Relaxed structures from a DFT study of gaseous AuBr; name: gold monobromide

They can include metastable forms and fragments. An ion may have rearranged or come apart. Learned potentials proposed many of the starting structures.

The neutral form of AuBr (1 Au and 1 Br atoms, singlet), relaxed in ωB97X-D3(BJ):
2
pbc="F F F"
Au -0.206 -0.478 -1.054
Br 0.206 0.478 1.054

The cation of AuBr (1 Au and 1 Br atoms, charge +1, doublet), relaxed in ωB97X-D3(BJ):
2
pbc="F F F"
Au -0.193 -0.499 -1.056
Br 0.193 0.499 1.056

The anion of AuBr (1 Au and 1 Br atoms, charge -1, doublet), relaxed in ωB97X-D3(BJ):
2
pbc="F F F"
Au -0.206 -0.533 -1.129
Br 0.206 0.533 1.129
